Relaxed structures: bilayer InSiS3

The layers stand free in vacuum.

One layer alone (2 In, 6 S and 2 Si atoms), relaxed in r2SCAN+rVV10:
10
Lattice="6.2077 0 0 -3.1039 5.376 0 0 0 25.92" pbc="T T F"
S 4.144 0 14.564
S 1.032 1.787 14.564
S -2.072 3.589 14.564
Si 0 0 15.117
In 3.104 1.792 16.243
In 0 3.584 16.243
Si 0 0 17.37
S 2.064 0 17.923
S -1.032 1.787 17.923
S 2.072 3.589 17.923
